Relaxed point defects in Pd2Si (P-62m)

Each is one defect in a periodic cell, named by the atoms that it adds and removes. Nearby atoms may have rearranged, and its site needn't be the most stable one. Unless it was free, the lattice is the bulk crystal's, which may come from another functional.

One interstitial B atom (BPd54Si27), relaxed in r2SCAN with the lattice free:
82
Lattice="0 0 -10.5046 -0.0019 -11.2378 0 -9.7336 5.6172 0" pbc="T T T"
Pd -2.427 -7.114 -8.761
Pd -4.96 -5.595 -8.763
Pd -8.85 -4.141 -8.763
Pd -2.355 -4.136 -8.768
Si -6.485 -3.744 -8.786
Pd -5.65 -1.496 -8.759
Pd -8.21 0.042 -8.774
Pd -1.705 0.059 -8.756
Pd -5.585 1.455 -8.758
Pd -8.904 4.108 -8.776
Si -3.241 -9.356 -8.749
Si -6.475 -7.485 -8.738
Si -9.731 -1.88 -8.744
Si -3.255 -1.857 -8.733
Si -0.003 -3.743 -8.403
Pd -1.215 -8.979 -7.013
Pd -4.57 -7.804 -7.014
Pd -0.706 -5.692 -6.992
Si -9.724 -5.602 -7.015
Pd -7.177 -5.648 -7.021
Si -3.258 -5.617 -7.014
Pd -4.512 -3.397 -7.015
Pd -7.788 -2.196 -7.017
Pd -1.336 -2.148 -6.991
Pd -3.925 -0.06 -7.01
Si -6.479 -0.007 -7.013
Pd -7.684 2.24 -6.995
Si -3.242 -9.358 -5.262
Si -6.465 -7.476 -5.262
Pd -2.416 -7.113 -5.262
Pd -4.958 -5.59 -5.262
Pd -8.843 -4.151 -5.262
Pd -2.374 -4.128 -5.262
Si -6.485 -3.743 -5.262
Si -0.001 -3.741 -5.262
Si -9.727 -1.899 -5.262
Si -3.268 -1.852 -5.262
Pd -5.659 -1.494 -5.262
Pd -8.209 0.02 -5.262
Pd -1.706 0.047 -5.262
Pd -5.598 1.468 -5.262
Pd -8.883 4.123 -5.262
Pd -1.215 -8.979 -3.511
Pd -4.57 -7.804 -3.51
Pd -0.706 -5.692 -3.532
Si -9.724 -5.602 -3.509
Pd -7.177 -5.648 -3.502
Si -3.258 -5.617 -3.51
Pd -4.512 -3.397 -3.508
Pd -7.788 -2.196 -3.506
Pd -1.336 -2.148 -3.532
Pd -3.925 -0.06 -3.514
Si -6.479 -0.007 -3.51
Pd -7.684 2.24 -3.528
Si -0.003 -3.743 -2.121
Si -3.241 -9.356 -1.775
Si -6.475 -7.485 -1.785
Pd -2.427 -7.114 -1.762
Pd -4.96 -5.595 -1.761
Pd -8.85 -4.141 -1.761
Pd -2.355 -4.136 -1.756
Si -9.731 -1.88 -1.779
Si -3.255 -1.857 -1.79
Pd -5.65 -1.496 -1.765
Pd -1.705 0.059 -1.767
Pd -5.585 1.455 -1.765
Si -6.485 -3.744 -1.737
Pd -8.21 0.042 -1.75
Pd -8.904 4.108 -1.747
Pd -1.206 -8.957 -0.009
Pd -4.6 -7.806 -0.009
Pd -0.696 -5.751 -0.009
Si -9.734 -5.572 -0.009
Pd -7.183 -5.64 -0.009
Si -3.278 -5.631 -0.009
Pd -4.506 -3.399 -0.009
Pd -7.777 -2.193 -0.009
Pd -1.418 -2.117 -0.009
Pd -3.908 -0.095 -0.009
Si -6.447 -0.02 -0.009
B -9.721 1.899 -0.009
Pd -7.612 2.291 -0.009

One interstitial F atom (FPd54Si27), relaxed in r2SCAN with the lattice free:
82
Lattice="0 0 -10.5327 0 -11.2652 0 -9.7559 5.6326 0" pbc="T T T"
Pd -1.336 -9.138 -10.52
Pd -4.651 -7.78 -10.512
Pd -7.163 -5.763 -10.512
Pd -0.732 -5.506 -10.52
Pd -4.979 -3.608 -10.48
Pd -0.856 -2.5 -10.48
Pd -7.644 -2.213 -10.52
Pd -3.877 0.517 -10.48
Pd -7.654 2.319 -10.512
Si -9.742 -1.864 -8.939
Pd -2.374 -7.096 -8.84
Pd -8.894 -4.132 -8.84
Pd -8.2 0.004 -8.84
Si -3.221 -9.341 -8.686
Si -6.49 -7.496 -8.711
Pd -4.945 -5.669 -8.681
Pd -2.448 -4.071 -8.743
Si -6.527 -3.744 -8.686
Pd -5.544 -1.443 -8.743
Pd -1.72 -0.077 -8.743
Pd -5.679 1.517 -8.681
Si -9.721 1.86 -8.686
Pd -8.845 4.193 -8.681
Si -3.238 -1.864 -8.309
Pd -1.244 -9.018 -7.064
Pd -0.674 -5.646 -7.064
Pd -7.795 -2.192 -7.064
Pd -4.442 -7.885 -7.004
Si -9.738 -5.581 -7.016
Si -3.207 -5.641 -7.016
Pd -7.177 -5.528 -7.004
Pd -4.602 -3.462 -6.961
Pd -1.171 -2.246 -6.961
Si -6.524 -0.002 -7.016
Pd -3.94 0.117 -6.961
Pd -7.85 2.19 -7.004
Si -3.238 -1.864 -5.352
Si -3.229 -9.348 -5.255
Si -6.49 -7.496 -5.267
Pd -2.356 -7.106 -5.296
Pd -4.946 -5.677 -5.26
Pd -8.894 -4.112 -5.296
Si -6.516 -3.747 -5.255
Si -9.742 -1.864 -5.316
Pd -8.218 -0.006 -5.295
Pd -5.685 1.522 -5.26
Si -9.724 1.871 -5.255
Pd -8.837 4.196 -5.26
Pd -2.367 -4.138 -5.242
Pd -5.642 -1.481 -5.242
Pd -1.703 0.027 -5.242
Pd -1.147 -8.923 -3.502
Pd -4.435 -7.89 -3.52
Pd -0.64 -5.777 -3.502
Si -3.203 -5.7 -3.52
Si -9.688 -5.548 -3.52
Pd -7.176 -5.52 -3.52
Pd -4.604 -3.478 -3.527
Pd -7.925 -2.157 -3.502
Pd -1.157 -2.24 -3.527
Si -6.577 0.025 -3.52
Pd -3.953 0.126 -3.527
Pd -7.858 2.186 -3.52
Si -3.238 -1.864 -2.352
Pd -2.381 -4.184 -1.865
Pd -5.675 -1.446 -1.865
Pd -1.657 0.038 -1.865
Si -3.236 -9.367 -1.823
Si -6.49 -7.496 -1.774
Pd -4.942 -5.665 -1.816
Si -6.496 -3.744 -1.823
Pd -5.677 1.513 -1.816
Si -9.736 1.887 -1.823
Pd -8.849 4.193 -1.816
Pd -2.383 -7.13 -1.668
Pd -8.86 -4.123 -1.668
Pd -8.226 0.029 -1.668
Si -9.742 -1.864 -1.578
F -3.238 -1.864 -0.667
Si -3.316 -5.541 0.001
Si -0.014 -0.093 0.001
Si -6.383 0.042 0.001

One interstitial O atom (OPd54Si27), relaxed in r2SCAN with the lattice free:
82
Lattice="0 0 -10.605 0 -11.234 0 -9.7289 5.617 0" pbc="T T T"
Pd -1.248 -8.999 -10.586
Pd -0.679 -5.68 -10.586
Pd -7.818 -2.216 -10.586
Si -3.236 -9.358 -8.897
Si -0.005 -7.504 -8.861
Pd -4.949 -5.722 -8.894
Pd -2.454 -4.079 -8.883
Si -6.514 -3.758 -8.897
Pd -5.544 -1.479 -8.883
Pd -1.747 -0.103 -8.883
Pd -5.719 1.503 -8.894
Si -9.724 1.837 -8.897
Si -6.491 3.73 -8.918
Pd -8.806 4.175 -8.894
Pd -2.358 -7.1 -8.824
Pd -8.908 -4.126 -8.824
Pd -8.209 -0.051 -8.824
Si -3.248 -1.887 -8.133
Pd -4.744 -3.547 -7.165
Pd -1.063 -2.352 -7.165
Pd -3.938 0.238 -7.165
Pd -1.349 -9.114 -7.073
Pd -4.454 -7.906 -7.128
Si -3.247 -5.614 -7.113
Pd -7.162 -5.538 -7.128
Pd -0.728 -5.535 -7.073
Pd -7.668 -2.246 -7.073
Si -6.476 -0.025 -7.113
Si -0.022 -0.023 -7.113
Pd -7.859 2.167 -7.128
Si -3.23 -9.334 -5.414
Pd -4.944 -5.721 -5.404
Si -6.537 -3.765 -5.414
Pd -5.721 1.498 -5.404
Si -9.707 1.821 -5.414
Si -6.491 3.73 -5.385
Pd -8.809 4.179 -5.404
Si -0.005 -7.504 -5.31
Pd -2.36 -7.088 -5.334
Pd -8.917 -4.134 -5.334
Pd -2.513 -4.01 -5.332
Pd -5.454 -1.463 -5.332
Pd -1.778 -0.189 -5.332
Pd -8.197 -0.056 -5.334
Si -3.248 -1.887 -4.386
Pd -4.959 -3.637 -3.651
Pd -0.877 -2.494 -3.651
Pd -3.908 0.47 -3.651
Pd -1.343 -9.111 -3.591
Pd -4.535 -7.844 -3.599
Pd -7.175 -5.64 -3.599
Si -3.273 -5.598 -3.583
Pd -0.728 -5.542 -3.591
Pd -7.673 -2.242 -3.591
Si -0.022 -0.053 -3.583
Si -6.45 -0.01 -3.583
Pd -7.764 2.206 -3.599
O -3.248 -1.887 -2.693
Si -0.005 -7.504 -1.944
Si -6.491 3.73 -1.88
Si -3.252 -9.355 -1.755
Pd -2.36 -7.126 -1.839
Pd -4.938 -5.71 -1.791
Pd -8.885 -4.115 -1.839
Si -6.508 -3.773 -1.755
Pd -8.229 -0.037 -1.839
Pd -5.714 1.488 -1.791
Si -9.714 1.85 -1.755
Pd -8.821 4.178 -1.791
Pd -2.398 -4.21 -1.703
Pd -5.685 -1.462 -1.703
Pd -1.662 0.011 -1.703
Si -3.248 -1.887 -1.006
Pd -4.432 -7.907 -0.038
Si -3.231 -5.689 -0.018
Si -9.693 -5.588 -0.018
Pd -7.172 -5.519 -0.038
Pd -4.695 -3.549 -0.048
Pd -1.086 -2.309 -0.048
Si -6.55 -0.001 -0.018
Pd -3.964 0.196 -0.048
Pd -7.87 2.148 -0.038

One interstitial N atom (NPd54Si27), relaxed in r2SCAN with the lattice free:
82
Lattice="0.0006 -0.0037 -10.5892 -9.7181 -5.6181 -0.0015 -9.7203 5.622 0.0026" pbc="T T T"
Pd -11.009 -3.429 -10.58
Pd -7.715 -2.244 -10.565
Pd -10.411 0.04 -10.571
Si -12.939 -3.746 -8.859
Si -9.707 -1.892 -8.872
Pd -5.501 -1.463 -8.863
Pd -14.653 -0.1 -8.879
Pd -1.74 -0.108 -8.851
Pd -5.687 1.501 -8.874
Si -9.704 1.843 -8.85
Si -16.207 1.864 -8.876
Si -6.47 3.728 -8.92
Pd -8.788 4.172 -8.87
Pd -8.89 -4.132 -8.828
Pd -12.056 -1.486 -8.822
Pd -8.181 -0.059 -8.828
Pd -12.159 1.541 -8.819
Si -12.946 3.732 -8.13
Pd -11.058 -3.504 -7.069
Pd -14.17 -2.283 -7.107
Pd -7.631 -2.263 -7.081
Si -12.961 -0.011 -7.102
Si -6.448 -0.021 -7.101
Pd -16.864 0.073 -7.102
Pd -10.414 0.052 -7.074
Pd -3.925 0.231 -7.116
Pd -14.452 2.078 -7.137
Pd -7.836 2.166 -7.109
Pd -10.766 3.293 -7.123
Si -9.72 5.595 -7.091
Si -6.509 -3.761 -5.372
Si -12.94 -3.732 -5.366
Pd -14.644 -0.092 -5.363
Pd -8.164 -0.07 -5.351
Pd -5.714 1.508 -5.352
Pd -12.178 1.58 -5.376
Si -9.68 1.821 -5.39
Si -6.469 3.739 -5.388
Pd -8.89 -4.135 -5.335
Si -9.707 -1.893 -5.346
Pd -12.063 -1.483 -5.347
Pd -5.474 -1.47 -5.308
Pd -1.744 -0.15 -5.297
Pd -8.784 4.174 -5.341
Si -3.237 -1.874 -4.448
Pd -11.024 -3.457 -3.569
Pd -14.179 -2.255 -3.577
Pd -7.692 -2.24 -3.562
Si -19.407 -0.012 -3.565
Si -12.952 -0.023 -3.596
Pd -10.406 0.022 -3.613
Si -6.479 -0.014 -3.566
Pd -16.856 0.065 -3.558
Pd -3.92 0.383 -3.601
Pd -14.593 2.011 -3.602
Pd -7.864 2.145 -3.564
Pd -10.648 3.158 -3.595
N -12.815 3.372 -2.743
Si -9.71 -1.902 -1.871
Si -6.471 3.74 -1.856
Pd -8.875 -4.124 -1.791
Si -12.946 -3.709 -1.789
Pd -12.049 -1.466 -1.808
Pd -14.637 -0.094 -1.782
Pd -8.205 -0.065 -1.788
Pd -1.668 -0.027 -1.77
Pd -12.122 1.438 -1.771
Pd -5.718 1.51 -1.808
Pd -8.793 4.18 -1.778
Pd -5.609 -1.454 -1.738
Si -9.678 1.841 -1.72
Si -16.206 1.857 -1.726
Si -3.241 -1.835 -1.063
Pd -3.932 0.246 -0.079
Pd -14.123 -2.289 -0.04
Si -19.423 0.008 -0.012
Si -12.931 -0.038 -0.007
Si -6.494 0.003 -0.021
Pd -16.868 0.088 -0.026
Pd -14.361 2.09 -0.023
Pd -7.838 2.155 -0.024
Pd -10.818 3.314 -0.02
